Relaxed structures from a DFT study of interstitial He at the inversion domain boundary of the type IDB* on (10-10) in InN (P63mc)

They can include metastable forms and reference structures, such as a clean host or a free molecule. Learned potentials proposed many of the starting structures, and made any amorphous part.

A guest at one site (HeIn144N144), relaxed in r2SCAN:
289
Lattice="10.6427 0 0 0 11.4441 0 0 0 36.9844" pbc="T T T"
In 0 0.01 0.965
In 3.548 0.01 0.965
In 7.095 0.01 0.965
N 0 3.561 0.965
N 3.548 3.561 0.965
N 7.095 3.561 0.965
In 0 5.732 0.966
In 3.548 5.732 0.966
In 7.095 5.732 0.966
N 0 9.283 0.965
N 3.548 9.283 0.965
N 7.095 9.283 0.965
N 1.774 0.7 1.988
N 5.322 0.7 1.988
N 8.869 0.7 1.988
In 1.774 2.87 1.986
In 5.322 2.87 1.987
In 8.869 2.87 1.987
N 1.774 6.422 1.988
N 5.322 6.422 1.988
N 8.869 6.422 1.988
In 1.774 8.592 1.987
In 5.322 8.592 1.987
In 8.869 8.592 1.987
In 1.774 0.011 4.037
In 5.322 0.011 4.038
In 8.869 0.011 4.038
N 1.774 3.562 4.035
N 5.322 3.562 4.035
N 8.869 3.562 4.035
In 1.774 5.733 4.037
In 5.322 5.733 4.038
In 8.869 5.733 4.038
N 1.774 9.284 4.035
N 5.322 9.284 4.035
N 8.869 9.284 4.035
N 0 0.699 5.058
N 3.548 0.699 5.058
N 7.095 0.7 5.059
In 0 2.867 5.051
In 3.548 2.867 5.051
In 7.095 2.867 5.051
N 0 6.422 5.058
N 3.548 6.422 5.058
N 7.095 6.421 5.059
In 0 8.589 5.051
In 3.548 8.589 5.051
In 7.095 8.589 5.051
In 0.001 0.013 7.115
In 3.547 0.013 7.115
In 7.095 0.013 7.115
N 0.001 3.571 7.1
N 3.547 3.571 7.1
N 7.095 3.57 7.1
In 0.001 5.735 7.115
In 3.547 5.735 7.115
In 7.095 5.735 7.115
N 0.001 9.293 7.1
N 3.547 9.293 7.1
N 7.095 9.293 7.1
N 1.774 0.688 8.106
N 5.321 0.688 8.105
N 8.869 0.688 8.105
In 1.774 2.895 8.1
In 5.321 2.895 8.099
In 8.87 2.895 8.099
N 1.774 6.411 8.106
N 5.321 6.411 8.105
N 8.869 6.411 8.105
In 1.774 8.617 8.101
In 5.321 8.618 8.1
In 8.869 8.618 8.1
In 1.774 0.67 10.267
In 5.321 0.67 10.266
In 8.87 0.67 10.266
N 1.774 2.877 10.261
N 5.319 2.877 10.259
N 8.871 2.877 10.259
In 1.774 6.392 10.267
In 5.32 6.393 10.265
In 8.87 6.393 10.265
N 1.774 8.599 10.261
N 5.321 8.599 10.261
N 8.87 8.599 10.261
In 7.095 3.553 11.243
In 7.095 9.274 11.249
In 0.001 3.552 11.252
In 3.547 3.552 11.252
N 0 5.717 11.266
N 3.548 5.717 11.266
N 7.095 5.717 11.262
In 0.001 9.274 11.253
In 3.547 9.274 11.253
N 0.001 11.439 11.268
N 3.547 11.439 11.268
N 7.095 11.439 11.263
In 0.001 0.699 13.317
In 3.547 0.699 13.317
In 7.095 0.698 13.312
N 0.001 2.867 13.309
N 3.547 2.867 13.309
N 7.095 2.865 13.297
In 0 6.42 13.316
In 3.548 6.42 13.316
In 7.095 6.421 13.31
N 0.001 8.588 13.31
N 3.547 8.588 13.31
N 7.095 8.588 13.306
N 1.774 0.005 14.336
N 5.323 0.002 14.328
N 8.868 0.002 14.328
In 1.774 3.553 14.336
In 5.326 3.556 14.318
In 8.864 3.556 14.318
N 1.774 5.725 14.331
N 5.324 5.727 14.329
N 8.866 5.727 14.329
In 1.774 9.278 14.333
In 5.322 9.276 14.327
In 8.868 9.276 14.327
In 1.774 0.703 16.385
In 5.326 0.68 16.379
In 8.864 0.68 16.379
N 5.345 2.85 16.362
N 8.845 2.85 16.362
N 1.774 2.874 16.389
In 1.774 6.417 16.378
In 5.326 6.427 16.378
In 8.864 6.427 16.378
N 1.774 8.588 16.383
N 5.323 8.597 16.38
N 8.868 8.597 16.38
N 0 0.008 17.408
N 3.548 0.008 17.408
N 7.095 0.001 17.412
In 3.591 3.535 17.381
In 10.6 3.535 17.381
In 7.095 3.559 17.406
N 3.57 5.727 17.395
N 7.095 5.729 17.405
N 10.621 5.727 17.395
In 0 9.279 17.408
In 3.547 9.279 17.408
In 7.095 9.276 17.409
He 1.774 4.618 18.435
In 0 0.702 19.458
In 3.548 0.702 19.458
In 7.095 0.696 19.458
N 0.007 2.875 19.454
N 3.542 2.875 19.454
N 7.095 2.867 19.455
In 3.553 6.416 19.461
In 7.095 6.415 19.457
In 10.638 6.416 19.462
N 0.001 8.587 19.457
N 3.547 8.587 19.457
N 7.095 8.586 19.458
N 1.774 0.009 20.485
N 5.321 0.006 20.482
N 8.87 0.006 20.482
In 1.774 3.535 20.536
In 5.318 3.555 20.479
In 8.872 3.555 20.479
N 1.774 5.727 20.511
N 5.324 5.726 20.485
N 8.866 5.726 20.485
In 1.774 9.279 20.482
In 5.321 9.279 20.48
In 8.869 9.279 20.48
In 1.774 0.679 22.542
In 5.322 0.694 22.533
In 8.869 0.693 22.533
N 5.321 2.865 22.531
N 8.87 2.865 22.531
In 1.774 6.424 22.544
In 5.322 6.415 22.535
In 8.869 6.415 22.535
N 1.774 8.596 22.535
N 5.322 8.586 22.53
N 8.869 8.586 22.53
N 1.774 2.85 22.568
In 7.095 3.56 23.547
In 7.095 9.282 23.547
N 3.552 0.003 23.56
N 7.095 0.005 23.555
N 10.638 0.003 23.56
In 3.555 3.562 23.561
In 10.636 3.562 23.56
N 3.55 5.728 23.562
N 7.095 5.727 23.557
N 10.641 5.728 23.562
In 3.551 9.281 23.551
In 10.64 9.281 23.551
In -0.001 0.691 25.615
In 3.549 0.691 25.615
In 7.095 0.691 25.612
N 3.55 2.855 25.607
N 7.095 2.856 25.597
N 10.641 2.855 25.606
In -0.001 6.413 25.618
In 3.549 6.413 25.618
In 7.095 6.413 25.613
N 0 8.578 25.6
N 3.549 8.578 25.6
N 7.095 8.578 25.597
N 1.774 0.016 26.604
N 5.323 0.016 26.605
N 8.868 0.016 26.605
In 1.774 3.531 26.602
In 5.324 3.531 26.603
In 8.867 3.531 26.603
N 1.774 5.738 26.607
N 5.323 5.738 26.607
N 8.868 5.738 26.607
In 1.774 9.253 26.599
In 5.323 9.253 26.599
In 8.868 9.253 26.599
In 1.774 0.034 28.765
In 5.322 0.034 28.766
In 8.869 0.034 28.766
N 1.774 3.55 28.763
N 5.323 3.55 28.763
N 8.868 3.55 28.763
In 1.774 5.756 28.767
In 5.322 5.757 28.768
In 8.869 5.757 28.767
N 1.774 9.272 28.76
N 5.322 9.271 28.76
N 8.869 9.271 28.76
N 0 0.709 29.765
N 3.548 0.709 29.765
N 7.095 0.709 29.767
In 0 2.874 29.752
In 3.548 2.874 29.752
In 7.096 2.874 29.754
N 0 6.432 29.767
N 3.548 6.432 29.767
N 7.095 6.432 29.768
In 0 8.597 29.751
In 3.548 8.597 29.751
In 7.095 8.597 29.752
In 0 0.006 31.815
In 3.548 0.006 31.815
In 7.096 0.006 31.816
N 0 3.561 31.808
N 3.548 3.561 31.808
N 7.095 3.561 31.81
In 0 5.728 31.816
In 3.548 5.728 31.816
In 7.096 5.728 31.816
N 0 9.283 31.807
N 3.548 9.283 31.807
N 7.095 9.283 31.808
N 1.774 0.701 32.831
N 5.322 0.701 32.831
N 8.869 0.701 32.831
In 1.774 2.872 32.829
In 5.321 2.872 32.829
In 8.87 2.872 32.829
N 1.774 6.423 32.831
N 5.322 6.423 32.832
N 8.869 6.423 32.832
In 1.774 8.594 32.828
In 5.322 8.594 32.829
In 8.869 8.594 32.829
In 1.774 0.009 34.88
In 5.322 0.009 34.88
In 8.869 0.009 34.88
N 1.774 3.561 34.879
N 5.322 3.561 34.879
N 8.869 3.561 34.879
In 1.774 5.731 34.88
In 5.322 5.731 34.88
In 8.869 5.731 34.88
N 1.774 9.283 34.878
N 5.322 9.283 34.878
N 8.869 9.283 34.878
N 0 0.7 35.902
N 3.548 0.7 35.902
N 7.095 0.7 35.902
In 0 2.871 35.901
In 3.548 2.871 35.901
In 7.095 2.871 35.901
N 0 6.423 35.902
N 3.548 6.423 35.902
N 7.095 6.422 35.902
In 0 8.593 35.901
In 3.548 8.593 35.901
In 7.095 8.593 35.901

A guest at one site (HeIn144N144), relaxed in r2SCAN:
289
Lattice="10.6427 0 0 0 11.4441 0 0 0 36.9844" pbc="T T T"
In 0 0.01 0.964
In 3.548 0.01 0.964
In 7.095 0.01 0.964
N 0 3.561 0.963
N 3.548 3.561 0.964
N 7.095 3.561 0.964
In 0 5.732 0.964
In 3.548 5.732 0.964
In 7.095 5.732 0.964
N 0 9.283 0.964
N 3.548 9.283 0.964
N 7.095 9.283 0.964
N 1.774 0.7 1.987
N 5.321 0.7 1.987
N 8.869 0.7 1.987
In 1.774 2.87 1.985
In 5.321 2.87 1.985
In 8.869 2.87 1.985
N 1.774 6.422 1.987
N 5.321 6.422 1.987
N 8.869 6.422 1.987
In 1.774 8.592 1.985
In 5.321 8.592 1.986
In 8.869 8.592 1.985
In 1.773 0.011 4.036
In 5.321 0.011 4.037
In 8.869 0.011 4.036
N 1.773 3.562 4.033
N 5.321 3.562 4.034
N 8.87 3.562 4.033
In 1.773 5.733 4.036
In 5.321 5.733 4.036
In 8.869 5.733 4.036
N 1.773 9.284 4.034
N 5.321 9.284 4.035
N 8.869 9.284 4.034
In 3.547 2.867 5.049
In 7.096 2.867 5.049
In 3.547 8.589 5.05
In 7.096 8.589 5.05
N 0 0.699 5.058
N 3.547 0.699 5.057
N 7.096 0.699 5.057
In 0 2.867 5.05
N 0 6.422 5.058
N 3.547 6.422 5.056
N 7.096 6.422 5.056
In 0 8.589 5.051
In 0 0.013 7.115
In 3.546 0.013 7.113
In 7.097 0.013 7.113
N 0 3.571 7.099
N 3.546 3.571 7.097
N 7.097 3.571 7.097
In 0 5.735 7.114
In 3.547 5.736 7.113
In 7.096 5.736 7.113
N 0 9.293 7.1
N 3.546 9.292 7.099
N 7.097 9.292 7.099
N 1.774 0.689 8.106
N 5.321 0.687 8.101
N 8.869 0.689 8.106
In 1.773 2.895 8.1
In 5.322 2.893 8.091
In 8.87 2.895 8.1
N 1.774 6.41 8.105
N 5.321 6.412 8.101
N 8.869 6.41 8.105
In 1.773 8.617 8.101
In 5.322 8.618 8.097
In 8.87 8.617 8.101
N 5.322 2.876 10.249
In 1.773 0.671 10.267
In 5.322 0.67 10.261
In 8.87 0.671 10.267
N 1.773 2.878 10.261
N 8.87 2.878 10.261
In 1.774 6.391 10.266
In 5.322 6.393 10.261
In 8.869 6.392 10.266
N 1.773 8.599 10.262
N 5.322 8.599 10.257
N 8.87 8.599 10.262
In 3.552 3.554 11.24
In 7.091 3.554 11.24
In 3.549 9.274 11.249
In 7.095 9.274 11.249
In 0 3.551 11.258
N 0 5.717 11.265
N 3.55 5.718 11.263
N 7.093 5.718 11.263
In 0 9.275 11.255
N 0 11.44 11.27
N 3.549 11.438 11.262
N 7.094 11.438 11.262
In 0 0.706 13.319
In 3.553 0.683 13.313
In 7.091 0.683 13.313
N 3.572 2.85 13.29
N 7.072 2.85 13.29
N 0 2.874 13.318
In 0 6.421 13.312
In 3.552 6.431 13.312
In 7.091 6.431 13.312
N 0 8.588 13.312
N 3.549 8.598 13.308
N 7.094 8.598 13.308
N 1.775 0.007 14.336
N 5.322 0 14.34
N 8.869 0.007 14.336
In 1.817 3.533 14.308
In 8.826 3.533 14.308
In 5.322 3.558 14.333
N 1.796 5.726 14.324
N 5.322 5.728 14.333
N 8.848 5.726 14.324
In 1.774 9.277 14.334
In 5.322 9.275 14.336
In 8.87 9.277 14.334
He 0 4.617 15.364
In 1.774 0.703 16.387
In 5.322 0.696 16.387
In 8.869 0.703 16.387
N 1.768 2.874 16.382
N 5.322 2.867 16.383
N 8.876 2.874 16.382
In 1.779 6.417 16.391
In 5.322 6.416 16.385
In 8.864 6.417 16.39
N 1.774 8.588 16.385
N 5.322 8.586 16.386
N 8.87 8.588 16.385
N 0 0.008 17.413
N 3.547 0.005 17.41
N 7.096 0.005 17.41
In 3.545 3.554 17.408
In 7.099 3.554 17.408
N 0 5.727 17.439
N 3.551 5.726 17.413
N 7.092 5.726 17.413
In 0 9.278 17.411
In 3.548 9.278 17.409
In 7.096 9.278 17.409
In 0 3.534 17.465
In 0 0.679 19.469
In 3.548 0.694 19.459
In 7.095 0.694 19.459
N 0 2.85 19.496
N 3.547 2.866 19.459
N 7.096 2.866 19.459
In 0 6.425 19.47
In 3.548 6.415 19.461
In 7.096 6.415 19.461
N 0 8.597 19.464
N 3.548 8.587 19.458
N 7.095 8.587 19.458
N 1.779 0.002 20.488
N 5.322 0.004 20.483
N 8.865 0.002 20.488
In 1.781 3.558 20.495
In 5.322 3.556 20.482
In 8.863 3.558 20.495
N 1.776 5.727 20.49
N 5.322 5.726 20.485
N 8.868 5.727 20.49
In 1.777 9.277 20.485
In 5.322 9.278 20.481
In 8.866 9.277 20.486
In 1.775 0.693 22.537
In 5.322 0.693 22.534
In 8.868 0.693 22.537
N 1.776 2.863 22.54
N 5.322 2.864 22.532
N 8.867 2.863 22.54
In 1.775 6.415 22.539
In 5.322 6.415 22.535
In 8.868 6.415 22.539
N 1.775 8.586 22.534
N 5.322 8.586 22.531
N 8.869 8.586 22.535
In 0 9.281 23.549
In 3.549 9.281 23.55
In 7.094 9.281 23.55
N 0 0.004 23.557
N 3.549 0.004 23.557
N 7.094 0.004 23.557
In 0 3.559 23.552
In 3.551 3.56 23.553
In 7.093 3.56 23.553
N 0 5.726 23.558
N 3.55 5.727 23.559
N 7.094 5.727 23.559
In 0 0.69 25.614
In 3.548 0.69 25.614
In 7.095 0.69 25.614
N 0 2.855 25.601
N 3.549 2.855 25.601
N 7.094 2.855 25.601
In 0 6.413 25.615
In 3.549 6.413 25.615
In 7.095 6.413 25.615
N 0 8.578 25.599
N 3.548 8.578 25.599
N 7.095 8.578 25.599
N 1.774 0.015 26.604
N 5.322 0.015 26.605
N 8.869 0.015 26.604
In 1.774 3.53 26.6
In 5.322 3.531 26.602
In 8.869 3.53 26.6
N 1.774 5.737 26.605
N 5.322 5.738 26.606
N 8.869 5.737 26.605
In 1.774 9.253 26.599
In 5.322 9.253 26.6
In 8.869 9.253 26.599
In 1.774 0.034 28.765
In 5.321 0.034 28.766
In 8.869 0.034 28.765
N 1.774 3.549 28.761
N 5.321 3.55 28.762
N 8.869 3.549 28.761
In 1.774 5.756 28.766
In 5.321 5.756 28.767
In 8.869 5.756 28.766
N 1.774 9.271 28.76
N 5.321 9.271 28.76
N 8.869 9.271 28.76
N 0 0.709 29.765
N 3.548 0.709 29.765
N 7.095 0.709 29.765
In 0 2.874 29.751
In 3.547 2.874 29.751
In 7.095 2.874 29.751
N 0 6.431 29.765
N 3.547 6.432 29.766
N 7.096 6.432 29.766
In 0 8.596 29.75
In 3.547 8.596 29.751
In 7.095 8.596 29.751
In 0 0.005 31.814
In 3.548 0.005 31.814
In 7.095 0.005 31.814
N 0 3.56 31.807
N 3.548 3.56 31.807
N 7.095 3.56 31.807
In 0 5.727 31.814
In 3.548 5.727 31.815
In 7.095 5.727 31.815
N 0 9.282 31.807
N 3.548 9.282 31.807
N 7.095 9.282 31.807
N 1.774 0.701 32.83
N 5.321 0.701 32.83
N 8.869 0.701 32.83
In 1.774 2.872 32.828
In 5.321 2.872 32.828
In 8.869 2.872 32.828
N 1.774 6.423 32.83
N 5.321 6.423 32.83
N 8.869 6.423 32.83
In 1.774 8.594 32.828
In 5.321 8.594 32.828
In 8.869 8.594 32.828
In 1.774 0.009 34.879
In 5.321 0.009 34.879
In 8.869 0.009 34.879
N 1.774 3.561 34.877
N 5.321 3.561 34.878
N 8.869 3.561 34.877
In 1.774 5.731 34.879
In 5.321 5.731 34.879
In 8.869 5.731 34.879
N 1.774 9.283 34.877
N 5.321 9.283 34.877
N 8.869 9.283 34.877
N 0 0.7 35.9
N 3.548 0.7 35.901
N 7.095 0.7 35.901
In 0 2.871 35.9
In 3.548 2.871 35.9
In 7.095 2.871 35.9
N 0 6.422 35.9
N 3.548 6.422 35.901
N 7.095 6.422 35.901
In 0 8.593 35.9
In 3.548 8.593 35.9
In 7.095 8.593 35.9
